Relaxed structures from a DFT study of these cases:
- tetrakis(dimethylamido)titanium adsorbed on a full inhibitor layer of acetylacetone (enol) (bound by Hacac → C5H7O2* + ½ H2; 2.5 per nm²) on bare Ru(0001)
- the reaction [C5H6O2]H* + Ti(NMe2)4 → [C5H6O2]Ti(NMe2)3* + HNMe2 (Ti(NMe2)4 = tetrakis(dimethylamido)titanium) at a full inhibitor layer of acetylacetone (enol) (bound by Hacac → C5H7O2* + ½ H2; 2.5 per nm²) on bare Ru(0001)
- the reaction Ti(NMe2)4 → C8H23N4Ti* + H* (by C-H scission; Ti(NMe2)4 = tetrakis(dimethylamido)titanium) at a full inhibitor layer of acetylacetone (enol) (bound by Hacac → C5H7O2* + ½ H2; 2.5 per nm²) on bare Ru(0001)
- the reaction Ti(NMe2)4 → Ti(NMe2)3* + NMe2* (Ti(NMe2)4 = tetrakis(dimethylamido)titanium) at a full inhibitor layer of acetylacetone (enol) (bound by Hacac → C5H7O2* + ½ H2; 2.5 per nm²) on bare Ru(0001)
- tetrakis(dimethylamido)titanium adsorbed on a full inhibitor layer of acetylacetone (enol) (bound by Hacac → C5H7O2* + ½ H2; 2.5 per nm²), less one molecule per cell, on bare Ru(0001)
- the reaction [C5H6O2]H* + Ti(NMe2)4 → [C5H6O2]Ti(NMe2)3* + HNMe2 (Ti(NMe2)4 = tetrakis(dimethylamido)titanium) at a full inhibitor layer of acetylacetone (enol) (bound by Hacac → C5H7O2* + ½ H2; 2.5 per nm²), less one molecule per cell, on bare Ru(0001)
- the reaction Ti(NMe2)4 → C8H23N4Ti* + H* (by C-H scission; Ti(NMe2)4 = tetrakis(dimethylamido)titanium) at a full inhibitor layer of acetylacetone (enol) (bound by Hacac → C5H7O2* + ½ H2; 2.5 per nm²), less one molecule per cell, on bare Ru(0001)
- the reaction Ti(NMe2)4 → Ti(NMe2)3* + NMe2* (Ti(NMe2)4 = tetrakis(dimethylamido)titanium) at a full inhibitor layer of acetylacetone (enol) (bound by Hacac → C5H7O2* + ½ H2; 2.5 per nm²), less one molecule per cell, on bare Ru(0001)

They can include metastable forms and reference structures, such as a clean host or a free molecule. Learned potentials proposed many of the starting structures, and made any amorphous part.

A slab (C28H52N4O8Ru100Ti), relaxed in r2SCAN+rVV10 with the first 50 atoms held:
193
Lattice="13.485 0 0 -6.7425 11.6784 0 0 0 30" pbc="T T F"
Ru 0 1.557 6
Ru 2.697 1.557 6
Ru 5.394 1.557 6
Ru 8.091 1.557 6
Ru 10.788 1.557 6
Ru -1.349 3.893 6
Ru 1.348 3.893 6
Ru 4.045 3.893 6
Ru 6.742 3.893 6
Ru 9.439 3.893 6
Ru -2.697 6.229 6
Ru 0 6.229 6
Ru 2.697 6.229 6
Ru 5.394 6.229 6
Ru 8.091 6.229 6
Ru -4.046 8.564 6
Ru -1.349 8.564 6
Ru 1.348 8.564 6
Ru 4.045 8.564 6
Ru 6.742 8.564 6
Ru -5.394 10.9 6
Ru -2.697 10.9 6
Ru 0 10.9 6
Ru 2.697 10.9 6
Ru 5.394 10.9 6
Ru 1.348 0.779 8.126
Ru 4.045 0.779 8.126
Ru 6.742 0.779 8.126
Ru 9.439 0.779 8.126
Ru 12.136 0.779 8.126
Ru 0 3.114 8.126
Ru 2.697 3.114 8.126
Ru 5.394 3.114 8.126
Ru 8.091 3.114 8.126
Ru 10.788 3.114 8.126
Ru -1.349 5.45 8.126
Ru 1.348 5.45 8.126
Ru 4.045 5.45 8.126
Ru 6.742 5.45 8.126
Ru 9.439 5.45 8.126
Ru -2.697 7.786 8.126
Ru 0 7.786 8.126
Ru 2.697 7.786 8.126
Ru 5.394 7.786 8.126
Ru 8.091 7.786 8.126
Ru -4.046 10.121 8.126
Ru -1.349 10.121 8.126
Ru 1.348 10.121 8.126
Ru 4.045 10.121 8.126
Ru 6.742 10.121 8.126
Ru 5.393 1.559 10.249
Ru 10.791 1.552 10.248
Ru -1.345 3.893 10.248
Ru 1.347 3.903 10.247
Ru 6.754 3.898 10.248
Ru 2.707 6.223 10.243
Ru 5.397 6.219 10.233
Ru -1.352 8.571 10.248
Ru 1.349 8.574 10.243
Ru -2.701 10.895 10.241
Ru 0.009 10.909 10.237
Ru 2.71 10.905 10.223
Ru 0.01 1.553 10.258
Ru 2.686 1.553 10.251
Ru 8.1 1.551 10.255
Ru 4.043 3.899 10.252
Ru 9.436 3.898 10.26
Ru -2.712 6.234 10.256
Ru 0.005 6.218 10.254
Ru 8.088 6.237 10.25
Ru -4.05 8.556 10.26
Ru 4.045 8.559 10.266
Ru 6.745 8.565 10.273
Ru -5.399 10.899 10.259
Ru 5.381 10.908 10.261
Ru 12.145 0.746 12.282
Ru 4.045 0.778 12.286
Ru 6.703 0.77 12.286
Ru -0.001 3.092 12.332
Ru 2.73 3.103 12.273
Ru 5.396 3.101 12.278
Ru 8.087 3.116 12.317
Ru 10.812 3.109 12.266
Ru -1.337 5.444 12.264
Ru 6.743 5.425 12.272
Ru -2.655 7.789 12.311
Ru -0.018 7.785 12.256
Ru 2.69 7.826 12.29
Ru 5.383 7.761 12.317
Ru -4.038 10.131 12.304
Ru -1.365 10.144 12.264
Ru 1.311 10.103 12.311
Ru 4.069 10.132 12.284
Ru 6.685 10.133 12.29
Ru 1.351 0.764 12.353
Ru 4.095 5.384 12.447
Ru 9.474 5.427 12.352
Ru 1.311 5.501 12.354
Ru 8.046 7.822 12.434
Ru 9.504 0.809 12.468
H 4.063 2.312 13.399
H 1.142 3.383 14.102
O 6.825 0.639 14.389
C 9.4 1.764 14.435
C 4.77 5.777 14.448
C 2.321 6.388 14.432
O -2.832 7.741 14.445
O 2.678 7.675 14.403
C 8.059 8.915 14.418
C 1.112 11.47 14.436
O 1.403 0.818 14.534
O 8.279 2.638 14.518
C 0.225 2.865 14.493
C 3.386 5.408 14.521
C 9.805 5.517 14.52
C 0.935 6.062 14.467
C -3.896 6.925 14.472
O 5.086 7.163 14.531
H -3.515 9.054 14.53
O -4.28 9.742 14.461
C 0.892 10.067 14.457
C 9.177 0.357 14.56
H 7.494 1.985 14.551
H 11.007 3.224 14.551
H 0.289 6.924 14.647
C 8.274 7.513 14.568
H 4.161 7.599 14.585
H 6.786 4.985 14.694
H -0.128 9.761 14.682
H 6.665 10.562 14.679
H -2.669 5.259 14.838
H 3.134 4.427 14.911
H 1.667 9.433 14.872
H 9.03 4.904 14.973
H 0.632 5.174 15.006
H 7.475 6.922 14.994
H 3.222 11.41 14.97
H -2.753 11.588 14.95
C 0.647 1.68 15.139
C 10.595 2.365 15.098
H -0.39 3.516 15.108
H 5.49 3.884 15.117
H 6.02 8.944 15.062
C 6.898 9.575 15.101
H 11.386 1.621 15.18
C 5.79 4.933 15.155
H -2.142 9.963 15.649
C -2.178 11.045 15.702
H 4.581 1.796 15.812
H -4.799 11.567 15.872
H 10.319 2.733 16.097
H 7.174 9.741 16.149
H 5.884 5.253 16.202
H -1.275 7.672 16.202
C 0.298 1.448 16.52
H 0.258 8.503 16.5
H 6.146 1.844 16.643
N -1.526 11.644 16.635
C 5.14 1.422 16.672
H 2.936 9.964 16.889
O -4.848 11.418 16.857
H -0.438 2.101 16.971
C -0.564 7.97 16.985
H 8.989 0.704 17.119
C 0.91 0.527 17.307
H -0.145 7.061 17.438
H 4.653 1.738 17.598
H 2.063 8.754 17.841
C 2.425 9.782 17.843
H -3.098 7.89 17.867
N -1.209 8.804 17.989
N 1.337 10.711 18.044
C 8.517 0.418 18.067
Ti -0.54 10.553 18.115
H 7.669 1.093 18.232
C -2.332 8.143 18.612
H 3.17 9.88 18.645
C 0.576 0.3 18.738
H 9.236 0.594 18.881
H 7.064 10.926 18.895
H -3.111 11.123 18.886
H -0.262 0.921 19.048
H -2.016 7.206 19.091
H 1.434 0.52 19.378
H -2.784 8.778 19.373
N -1.177 11.419 19.671
C -2.618 11.529 19.775
H 3.818 0.903 19.864
H 7.339 0.249 20.654
H -3.006 10.996 20.655
C 6.262 0.363 20.771
H 6.03 1.436 20.837
H -0.768 11.587 21.729

A slab (C20H28O8Ru100), relaxed in r2SCAN+rVV10 with the first 50 atoms held:
156
Lattice="13.485 0 0 -6.7425 11.6784 0 0 0 27.5" pbc="T T F"
Ru 0 1.557 6
Ru 2.697 1.557 6
Ru 5.394 1.557 6
Ru 8.091 1.557 6
Ru 10.788 1.557 6
Ru -1.349 3.893 6
Ru 1.348 3.893 6
Ru 4.045 3.893 6
Ru 6.742 3.893 6
Ru 9.439 3.893 6
Ru -2.697 6.229 6
Ru 0 6.229 6
Ru 2.697 6.229 6
Ru 5.394 6.229 6
Ru 8.091 6.229 6
Ru -4.046 8.564 6
Ru -1.349 8.564 6
Ru 1.348 8.564 6
Ru 4.045 8.564 6
Ru 6.742 8.564 6
Ru -5.394 10.9 6
Ru -2.697 10.9 6
Ru 0 10.9 6
Ru 2.697 10.9 6
Ru 5.394 10.9 6
Ru 1.348 0.779 8.126
Ru 4.045 0.779 8.126
Ru 6.742 0.779 8.126
Ru 9.439 0.779 8.126
Ru 12.136 0.779 8.126
Ru 0 3.114 8.126
Ru 2.697 3.114 8.126
Ru 5.394 3.114 8.126
Ru 8.091 3.114 8.126
Ru 10.788 3.114 8.126
Ru -1.349 5.45 8.126
Ru 1.348 5.45 8.126
Ru 4.045 5.45 8.126
Ru 6.742 5.45 8.126
Ru 9.439 5.45 8.126
Ru -2.697 7.786 8.126
Ru 0 7.786 8.126
Ru 2.697 7.786 8.126
Ru 5.394 7.786 8.126
Ru 8.091 7.786 8.126
Ru -4.046 10.121 8.126
Ru -1.349 10.121 8.126
Ru 1.348 10.121 8.126
Ru 4.045 10.121 8.126
Ru 6.742 10.121 8.126
Ru 2.689 1.554 10.249
Ru 5.391 1.563 10.248
Ru -1.345 3.891 10.248
Ru 1.347 3.899 10.244
Ru 6.749 3.896 10.249
Ru 2.706 6.221 10.246
Ru 5.397 6.22 10.237
Ru -1.353 8.569 10.248
Ru 1.348 8.577 10.244
Ru -2.703 10.903 10.244
Ru 0.011 10.913 10.242
Ru 2.71 10.902 10.224
Ru 10.789 1.548 10.251
Ru 0.008 1.557 10.26
Ru 8.098 1.551 10.259
Ru 4.043 3.901 10.25
Ru 9.435 3.896 10.259
Ru -2.712 6.232 10.251
Ru 0.006 6.217 10.256
Ru 8.087 6.238 10.254
Ru -4.05 8.556 10.259
Ru 4.048 8.558 10.267
Ru 6.747 8.566 10.276
Ru -5.398 10.896 10.259
Ru 5.383 10.907 10.265
Ru 12.138 0.747 12.286
Ru 1.362 0.773 12.333
Ru 4.038 0.814 12.271
Ru 6.685 0.785 12.291
Ru 0.001 3.086 12.343
Ru 2.748 3.1 12.263
Ru 5.371 3.1 12.267
Ru 8.088 3.11 12.323
Ru 10.809 3.103 12.267
Ru -1.339 5.437 12.265
Ru 6.747 5.423 12.278
Ru 9.475 5.424 12.345
Ru -2.654 7.779 12.297
Ru -0.011 7.779 12.254
Ru 2.689 7.829 12.287
Ru 5.388 7.766 12.322
Ru -4.026 10.129 12.302
Ru -1.354 10.14 12.261
Ru 1.291 10.105 12.315
Ru 4.07 10.134 12.288
Ru 6.687 10.136 12.296
Ru 1.307 5.5 12.356
Ru 8.065 7.826 12.435
Ru 9.487 0.796 12.473
Ru 4.088 5.379 12.453
H 1.154 3.442 14.234
O 6.719 0.658 14.396
C 4.772 5.806 14.446
C 2.322 6.421 14.434
O -2.75 7.71 14.411
O 2.679 7.705 14.392
C 8.172 8.942 14.441
C 0.691 10.062 14.431
C 0.976 11.46 14.439
O 1.479 0.837 14.461
C 9.347 1.697 14.459
O 8.261 2.615 14.507
C 0.246 2.853 14.491
C 3.388 5.439 14.53
C 9.836 5.505 14.503
C 0.935 6.092 14.468
C -3.824 6.922 14.46
O 5.093 7.194 14.515
O -4.163 9.763 14.458
C 9.066 0.3 14.563
H 7.449 2.005 14.578
H 10.967 3.129 14.583
H 6.789 4.999 14.633
C 8.357 7.538 14.572
H 4.172 7.633 14.583
H -3.394 9.1 14.559
H 6.715 10.557 14.597
H 0.288 6.951 14.67
H -0.35 9.825 14.673
H -2.645 5.217 14.814
H 3.141 4.468 14.947
H 1.416 9.388 14.879
H 9.049 4.918 14.969
H 0.637 5.204 15.011
H 7.552 6.965 15.012
H 3.076 11.323 14.99
C 0.755 1.67 15.126
C 10.556 2.266 15.125
H -0.407 3.442 15.133
H 5.496 3.918 15.139
C 5.807 4.965 15.132
C 7.011 9.621 15.099
H 11.342 1.514 15.186
H 6.159 8.953 15.152
H -4.488 11.627 15.73
H 10.295 2.618 16.131
H 7.314 9.909 16.111
H 5.95 5.308 16.165
C 0.587 1.459 16.534
O -4.44 11.512 16.714
H -0.097 2.104 17.069
C 1.369 0.604 17.258
C 1.289 0.459 18.735
H -5.67 11.097 18.992
H 2.255 0.702 19.184
H 0.523 1.103 19.159

A slab (C20H28O8Ru100), relaxed in r2SCAN+rVV10 with the first 50 atoms held:
156
Lattice="13.485 0 0 -6.7425 11.6784 0 0 0 27.5" pbc="T T F"
Ru 0 1.557 6
Ru 2.697 1.557 6
Ru 5.394 1.557 6
Ru 8.091 1.557 6
Ru 10.788 1.557 6
Ru -1.349 3.893 6
Ru 1.348 3.893 6
Ru 4.045 3.893 6
Ru 6.742 3.893 6
Ru 9.439 3.893 6
Ru -2.697 6.229 6
Ru 0 6.229 6
Ru 2.697 6.229 6
Ru 5.394 6.229 6
Ru 8.091 6.229 6
Ru -4.046 8.564 6
Ru -1.349 8.564 6
Ru 1.348 8.564 6
Ru 4.045 8.564 6
Ru 6.742 8.564 6
Ru -5.394 10.9 6
Ru -2.697 10.9 6
Ru 0 10.9 6
Ru 2.697 10.9 6
Ru 5.394 10.9 6
Ru 1.348 0.779 8.126
Ru 4.045 0.779 8.126
Ru 6.742 0.779 8.126
Ru 9.439 0.779 8.126
Ru 12.136 0.779 8.126
Ru 0 3.114 8.126
Ru 2.697 3.114 8.126
Ru 5.394 3.114 8.126
Ru 8.091 3.114 8.126
Ru 10.788 3.114 8.126
Ru -1.349 5.45 8.126
Ru 1.348 5.45 8.126
Ru 4.045 5.45 8.126
Ru 6.742 5.45 8.126
Ru 9.439 5.45 8.126
Ru -2.697 7.786 8.126
Ru 0 7.786 8.126
Ru 2.697 7.786 8.126
Ru 5.394 7.786 8.126
Ru 8.091 7.786 8.126
Ru -4.046 10.121 8.126
Ru -1.349 10.121 8.126
Ru 1.348 10.121 8.126
Ru 4.045 10.121 8.126
Ru 6.742 10.121 8.126
Ru 2.706 1.561 10.246
Ru 5.395 1.57 10.233
Ru 1.355 3.897 10.249
Ru -2.71 6.221 10.246
Ru 2.707 6.226 10.244
Ru 5.403 6.227 10.237
Ru -1.353 8.566 10.246
Ru 1.349 8.576 10.244
Ru 0.009 10.915 10.24
Ru 2.714 10.903 10.222
Ru 0.001 1.549 10.256
Ru 8.099 1.548 10.264
Ru 10.785 1.548 10.255
Ru -1.344 3.885 10.255
Ru 4.04 3.895 10.269
Ru 6.745 3.893 10.259
Ru 9.437 3.893 10.254
Ru 0.006 6.221 10.253
Ru 8.089 6.234 10.255
Ru -4.052 8.547 10.254
Ru 4.045 8.561 10.264
Ru 6.75 8.566 10.271
Ru -5.4 10.895 10.25
Ru -2.702 10.912 10.26
Ru 5.383 10.905 10.255
Ru -0.014 7.786 12.249
Ru 1.357 0.766 12.305
Ru 3.99 0.804 12.331
Ru 6.676 0.785 12.294
Ru 12.152 0.766 12.297
Ru -0.024 3.102 12.278
Ru 2.646 3.124 12.326
Ru 5.395 3.106 12.272
Ru 8.083 3.102 12.322
Ru 10.831 3.097 12.276
Ru -1.332 5.423 12.266
Ru 6.745 5.421 12.284
Ru 9.481 5.409 12.347
Ru 1.304 5.486 12.343
Ru -2.65 7.756 12.284
Ru 2.679 7.827 12.294
Ru 5.393 7.789 12.309
Ru -4.028 10.085 12.279
Ru -1.344 10.13 12.263
Ru 1.298 10.109 12.31
Ru 4.073 10.136 12.286
Ru 6.686 10.144 12.295
Ru 4.094 5.409 12.418
Ru 8.065 7.819 12.439
Ru 9.489 0.798 12.47
H 1.795 0.48 14.187
C 2.919 0.71 14.204
O 6.727 0.658 14.406
C 4.895 5.937 14.414
C 2.409 6.365 14.444
O -2.731 7.639 14.401
O 2.649 7.676 14.409
O -4.085 9.664 14.434
C 0.69 10.06 14.421
C 0.984 11.457 14.435
C 9.381 1.681 14.473
O 8.298 2.607 14.521
O 2.249 2.936 14.54
H 6.936 5.107 14.492
C 9.834 5.449 14.514
C 3.556 5.489 14.51
C 1.071 5.877 14.505
C -3.819 6.86 14.458
O 5.128 7.332 14.485
C 8.225 8.905 14.459
H -3.333 8.952 14.511
C 9.079 0.287 14.559
H 7.484 2.006 14.588
C 8.372 7.499 14.577
H 4.185 7.714 14.571
H 6.818 10.562 14.611
H 11.027 3.09 14.692
H -0.353 9.829 14.663
H -3.363 11.573 14.749
H 3.395 4.485 14.85
H -2.647 5.155 14.812
H 0.325 6.617 14.792
C 3.052 1.976 14.862
H 0.913 4.892 14.931
H 1.405 9.375 14.868
H 9.047 4.862 14.978
C 5.982 5.122 15.049
H 7.566 6.948 15.034
H 3.082 11.296 14.976
H 5.657 4.083 15.135
C 7.124 9.649 15.149
H 11.365 1.45 15.226
C 10.588 2.214 15.186
H 6.254 9.017 15.292
H 4.778 1.409 16.042
C 3.964 2.12 15.966
H 6.205 5.515 16.05
H 7.502 9.984 16.123
H 10.309 2.517 16.203
H 2.207 3.714 16.2
C 3.751 2.991 16.99
O 2.698 3.818 17.044
H 5.47 2.416 18.116
C 4.625 3.097 18.185
H 4.991 4.122 18.28
H 4.053 2.878 19.09

A slab (C28H52N4O8Ru100Ti), relaxed in r2SCAN+rVV10 with the first 50 atoms held:
193
Lattice="13.485 0 0 -6.7425 11.6784 0 0 0 30" pbc="T T F"
Ru 0 1.557 6
Ru 2.697 1.557 6
Ru 5.394 1.557 6
Ru 8.091 1.557 6
Ru 10.788 1.557 6
Ru -1.349 3.893 6
Ru 1.348 3.893 6
Ru 4.045 3.893 6
Ru 6.742 3.893 6
Ru 9.439 3.893 6
Ru -2.697 6.229 6
Ru 0 6.229 6
Ru 2.697 6.229 6
Ru 5.394 6.229 6
Ru 8.091 6.229 6
Ru -4.046 8.564 6
Ru -1.349 8.564 6
Ru 1.348 8.564 6
Ru 4.045 8.564 6
Ru 6.742 8.564 6
Ru -5.394 10.9 6
Ru -2.697 10.9 6
Ru 0 10.9 6
Ru 2.697 10.9 6
Ru 5.394 10.9 6
Ru 1.348 0.779 8.126
Ru 4.045 0.779 8.126
Ru 6.742 0.779 8.126
Ru 9.439 0.779 8.126
Ru 12.136 0.779 8.126
Ru 0 3.114 8.126
Ru 2.697 3.114 8.126
Ru 5.394 3.114 8.126
Ru 8.091 3.114 8.126
Ru 10.788 3.114 8.126
Ru -1.349 5.45 8.126
Ru 1.348 5.45 8.126
Ru 4.045 5.45 8.126
Ru 6.742 5.45 8.126
Ru 9.439 5.45 8.126
Ru -2.697 7.786 8.126
Ru 0 7.786 8.126
Ru 2.697 7.786 8.126
Ru 5.394 7.786 8.126
Ru 8.091 7.786 8.126
Ru -4.046 10.121 8.126
Ru -1.349 10.121 8.126
Ru 1.348 10.121 8.126
Ru 4.045 10.121 8.126
Ru 6.742 10.121 8.126
Ru 5.4 1.566 10.247
Ru 8.095 1.558 10.246
Ru -1.352 3.883 10.237
Ru 6.733 3.895 10.241
Ru -2.714 6.222 10.244
Ru 5.397 6.227 10.24
Ru -1.355 8.564 10.246
Ru 1.348 8.576 10.246
Ru 0.012 10.911 10.239
Ru 2.707 10.898 10.223
Ru -0.007 1.546 10.252
Ru 2.705 1.561 10.258
Ru 10.795 1.552 10.258
Ru 1.356 3.899 10.262
Ru 4.034 3.896 10.27
Ru 9.439 3.896 10.257
Ru 0.01 6.22 10.252
Ru 2.706 6.222 10.252
Ru 8.088 6.234 10.253
Ru -4.055 8.551 10.252
Ru 4.04 8.561 10.261
Ru 6.742 8.56 10.279
Ru -5.401 10.901 10.251
Ru -2.696 10.909 10.254
Ru 5.387 10.905 10.261
Ru -0.011 7.77 12.241
Ru 1.336 0.777 12.265
Ru 4.022 0.795 12.32
Ru 6.754 0.816 12.327
Ru 9.431 0.781 12.27
Ru -0.03 3.114 12.268
Ru 2.659 3.08 12.342
Ru 5.428 3.116 12.278
Ru 8.081 3.11 12.274
Ru 10.768 3.094 12.286
Ru -1.339 5.423 12.265
Ru 6.749 5.404 12.282
Ru -2.655 7.745 12.281
Ru 2.668 7.836 12.305
Ru 5.373 7.786 12.317
Ru -4.016 10.102 12.279
Ru -1.313 10.127 12.279
Ru 4.018 10.134 12.278
Ru 6.705 10.138 12.293
Ru 12.099 0.788 12.416
Ru 9.464 5.397 12.365
Ru 1.296 5.473 12.358
Ru 8.066 7.831 12.445
Ru 1.315 10.138 12.351
Ru 4.097 5.407 12.453
H -1.111 9.99 14.12
C 0.057 9.987 14.187
H 2.531 0.204 14.331
C 3.522 0.68 14.426
O 6.832 0.667 14.445
O -2.712 7.567 14.399
O 2.546 7.686 14.426
C 8.273 8.879 14.405
O -4.039 9.653 14.449
H 6.863 10.546 14.383
N 11.948 1.021 14.467
C 9.802 5.385 14.549
C 3.477 5.499 14.529
C 0.997 5.855 14.516
C 4.819 5.953 14.451
C 2.324 6.37 14.454
C -3.809 6.803 14.473
O 5.042 7.357 14.513
H -3.297 8.95 14.52
H -0.232 2.662 14.606
O 2.395 2.742 14.587
H 6.856 5.171 14.61
C 8.392 7.472 14.574
H 4.094 7.732 14.566
H 0.282 9.072 14.741
H -2.695 5.028 14.832
H 0.221 6.57 14.787
H 3.712 11.28 14.785
H 3.316 4.501 14.889
C 0.364 11.186 14.946
H 4.204 0.028 14.968
C 3.314 1.95 15.036
H 8.985 4.838 15.01
H 0.862 4.872 14.955
H 7.57 6.946 15.032
C 7.133 9.648 14.986
C 5.895 5.171 15.144
H 6.262 9.011 15.101
C -0.565 1.796 15.197
H 5.592 4.129 15.234
C 11.221 0.196 15.302
H 0.336 1.207 15.437
H 7.267 1.671 15.59
H 5.16 11.068 15.81
H 7.434 10.066 15.953
H 10.702 0.758 16.14
H -0.983 2.182 16.144
H 2.029 3.546 16.063
H 6.07 5.584 16.149
C 4.014 2.303 16.244
C 0.825 11.139 16.3
H 4.919 1.764 16.491
O 7.503 1.815 16.559
H 4.945 9.011 16.765
H 0.966 10.174 16.769
H 10.343 2.65 17.033
O 2.313 3.773 16.987
C 7.666 0.592 17.064
C 3.49 3.16 17.161
H 3.33 8.469 17.212
H 1.877 0.546 17.385
C 4.279 8.842 17.619
Ti 5.051 11.527 17.69
H 0.591 1.641 17.915
H -5.094 9.798 17.932
C 1.086 0.694 18.135
C 10.71 2.733 18.057
H -2.03 3.542 18.091
N 6.888 11.268 18.127
H 4.732 8.048 18.23
N 4.086 10.063 18.387
C 7.906 0.583 18.531
N 11.273 1.482 18.528
C 4.127 3.475 18.465
H 4.279 4.555 18.543
H 6.823 9.199 18.499
H 5.086 2.97 18.562
C 7.518 10.037 18.556
H 9.861 3.044 18.682
H 8.93 0.896 18.754
H 1.007 11.269 18.943
H 7.226 1.289 19.013
H 1.576 0.785 19.117
H 3.472 3.184 19.289
H 2.333 9.425 19.364
C 3.323 9.845 19.589
H -5.611 10.119 19.593
C 11.672 1.575 19.922
H -1.087 2.386 20.078
H 3.183 10.78 20.131
H 12.134 0.642 20.258
H 3.834 9.132 20.251
H 10.806 1.775 20.57

A slab (C28H52N4O8Ru100Ti), relaxed in r2SCAN+rVV10 with the first 50 atoms held:
193
Lattice="13.485 0 0 -6.7425 11.6784 0 0 0 30" pbc="T T F"
Ru 0 1.557 6
Ru 2.697 1.557 6
Ru 5.394 1.557 6
Ru 8.091 1.557 6
Ru 10.788 1.557 6
Ru -1.349 3.893 6
Ru 1.348 3.893 6
Ru 4.045 3.893 6
Ru 6.742 3.893 6
Ru 9.439 3.893 6
Ru -2.697 6.229 6
Ru 0 6.229 6
Ru 2.697 6.229 6
Ru 5.394 6.229 6
Ru 8.091 6.229 6
Ru -4.046 8.564 6
Ru -1.349 8.564 6
Ru 1.348 8.564 6
Ru 4.045 8.564 6
Ru 6.742 8.564 6
Ru -5.394 10.9 6
Ru -2.697 10.9 6
Ru 0 10.9 6
Ru 2.697 10.9 6
Ru 5.394 10.9 6
Ru 1.348 0.779 8.126
Ru 4.045 0.779 8.126
Ru 6.742 0.779 8.126
Ru 9.439 0.779 8.126
Ru 12.136 0.779 8.126
Ru 0 3.114 8.126
Ru 2.697 3.114 8.126
Ru 5.394 3.114 8.126
Ru 8.091 3.114 8.126
Ru 10.788 3.114 8.126
Ru -1.349 5.45 8.126
Ru 1.348 5.45 8.126
Ru 4.045 5.45 8.126
Ru 6.742 5.45 8.126
Ru 9.439 5.45 8.126
Ru -2.697 7.786 8.126
Ru 0 7.786 8.126
Ru 2.697 7.786 8.126
Ru 5.394 7.786 8.126
Ru 8.091 7.786 8.126
Ru -4.046 10.121 8.126
Ru -1.349 10.121 8.126
Ru 1.348 10.121 8.126
Ru 4.045 10.121 8.126
Ru 6.742 10.121 8.126
Ru 10.792 1.546 10.236
Ru 2.7 1.567 10.246
Ru -1.342 3.895 10.248
Ru 6.745 3.896 10.248
Ru 2.712 6.211 10.249
Ru 5.399 6.217 10.24
Ru 1.352 8.561 10.23
Ru -5.399 10.891 10.242
Ru -2.695 10.905 10.243
Ru -0.001 10.913 10.238
Ru 2.702 10.909 10.227
Ru -0.01 1.552 10.258
Ru 5.403 1.56 10.261
Ru 8.086 1.554 10.264
Ru 1.357 3.893 10.269
Ru 4.04 3.894 10.257
Ru 9.43 3.903 10.251
Ru -2.712 6.233 10.254
Ru 0.011 6.217 10.254
Ru 8.089 6.243 10.256
Ru 4.05 8.55 10.251
Ru -4.046 8.557 10.26
Ru -1.356 8.581 10.256
Ru 6.747 8.566 10.281
Ru 5.409 10.908 10.256
Ru -0.014 7.775 12.24
Ru 4.065 10.091 12.245
Ru 1.361 0.782 12.294
Ru 4.068 0.789 12.269
Ru 9.505 0.789 12.32
Ru 12.077 0.766 12.349
Ru -0.013 3.105 12.334
Ru 5.425 3.099 12.284
Ru 8.065 3.133 12.28
Ru 10.773 3.132 12.253
Ru -1.337 5.449 12.262
Ru 6.757 5.405 12.284
Ru -2.656 7.779 12.302
Ru 2.685 7.819 12.28
Ru 5.381 7.775 12.321
Ru -4.021 10.132 12.292
Ru 1.352 10.115 12.277
Ru 6.721 10.135 12.292
Ru 6.75 0.815 12.354
Ru 2.699 3.042 12.354
Ru 9.461 5.418 12.365
Ru 1.308 5.487 12.352
Ru -1.284 10.147 12.35
Ru 4.102 5.378 12.467
Ru 8.059 7.849 12.463
H 1.523 0.736 14.11
N 10.733 0.853 14.098
C 0.042 9.832 14.128
H 1.188 9.98 14.147
C 2.122 1.745 14.197
H 11.001 2.965 14.292
C 2.289 6.41 14.421
O -2.749 7.697 14.423
O 2.579 7.718 14.391
C 8.181 8.963 14.437
H 3.943 10.439 14.444
O 6.629 0.508 14.488
O 0.082 2.91 14.517
C 3.394 5.475 14.527
C 9.806 5.498 14.536
C 4.765 5.873 14.468
C 0.933 5.988 14.471
C -3.833 6.92 14.482
O 5.05 7.273 14.536
H -3.383 9.116 14.54
O -4.148 9.782 14.467
C 8.356 7.554 14.594
H 4.122 7.686 14.562
H -0.17 8.888 14.637
H 3.039 1.474 14.722
H 0.203 6.76 14.714
H 6.79 10.617 14.668
C -0.582 10.979 14.735
H 6.777 5.09 14.75
H -2.683 5.184 14.849
C 10.64 2.085 14.866
H 3.17 4.5 14.939
H 0.722 5.03 14.915
C 1.265 2.602 14.967
H 9.001 4.942 15.012
H 7.548 6.993 15.044
C 3.853 11.411 14.971
H 9.613 2.29 15.193
C 5.785 5.067 15.22
H 6.184 9.025 15.215
C 7.06 9.665 15.153
H 5.476 4.021 15.252
H 5.675 1.393 15.415
H 2.832 11.382 15.445
H 11.305 2.056 15.743
H 4.696 11.398 15.729
H -0.561 3.62 15.788
C -1.57 10.829 15.766
H -1.897 9.829 16.021
O 4.988 1.477 16.151
H 5.881 5.452 16.246
H 7.411 9.914 16.166
C 1.643 3.071 16.27
C 4.631 0.21 16.422
H 2.823 8.169 16.542
H 2.65 2.875 16.616
H 7.923 2.263 16.654
O -0.501 3.954 16.738
H 7.746 0.522 16.811
H 4.313 8.985 17.014
H 2.649 0.543 17.094
C 0.77 3.722 17.092
H 0.654 9.104 17.216
H 0.298 0.349 17.426
C 8.035 1.427 17.357
H 12.462 1.522 17.415
C 3.308 8.706 17.363
Ti 3.547 11.428 17.436
C 3.575 0.089 17.46
H 9.874 3.383 17.717
N 2.536 9.884 17.735
H -3.361 10.723 17.699
N 9.397 1.339 17.859
C 12.923 0.721 17.999
C 1.163 9.579 18.065
H 7.316 1.57 18.174
H 3.439 8.029 18.217
H 0.618 10.485 18.329
N 5.235 11.334 18.284
H 3.86 0.629 18.368
C 1.113 4.238 18.442
H 1.017 5.328 18.449
C 9.855 2.572 18.458
H 6.676 9.81 18.533
H 2.13 3.969 18.72
H -0.182 1.171 18.926
H 10.86 2.456 18.863
H 1.117 8.886 18.916
C 5.831 10.272 19.063
H 0.415 3.853 19.19
H 9.187 2.878 19.273
H 5.098 9.498 19.289
H 6.214 10.665 20.014
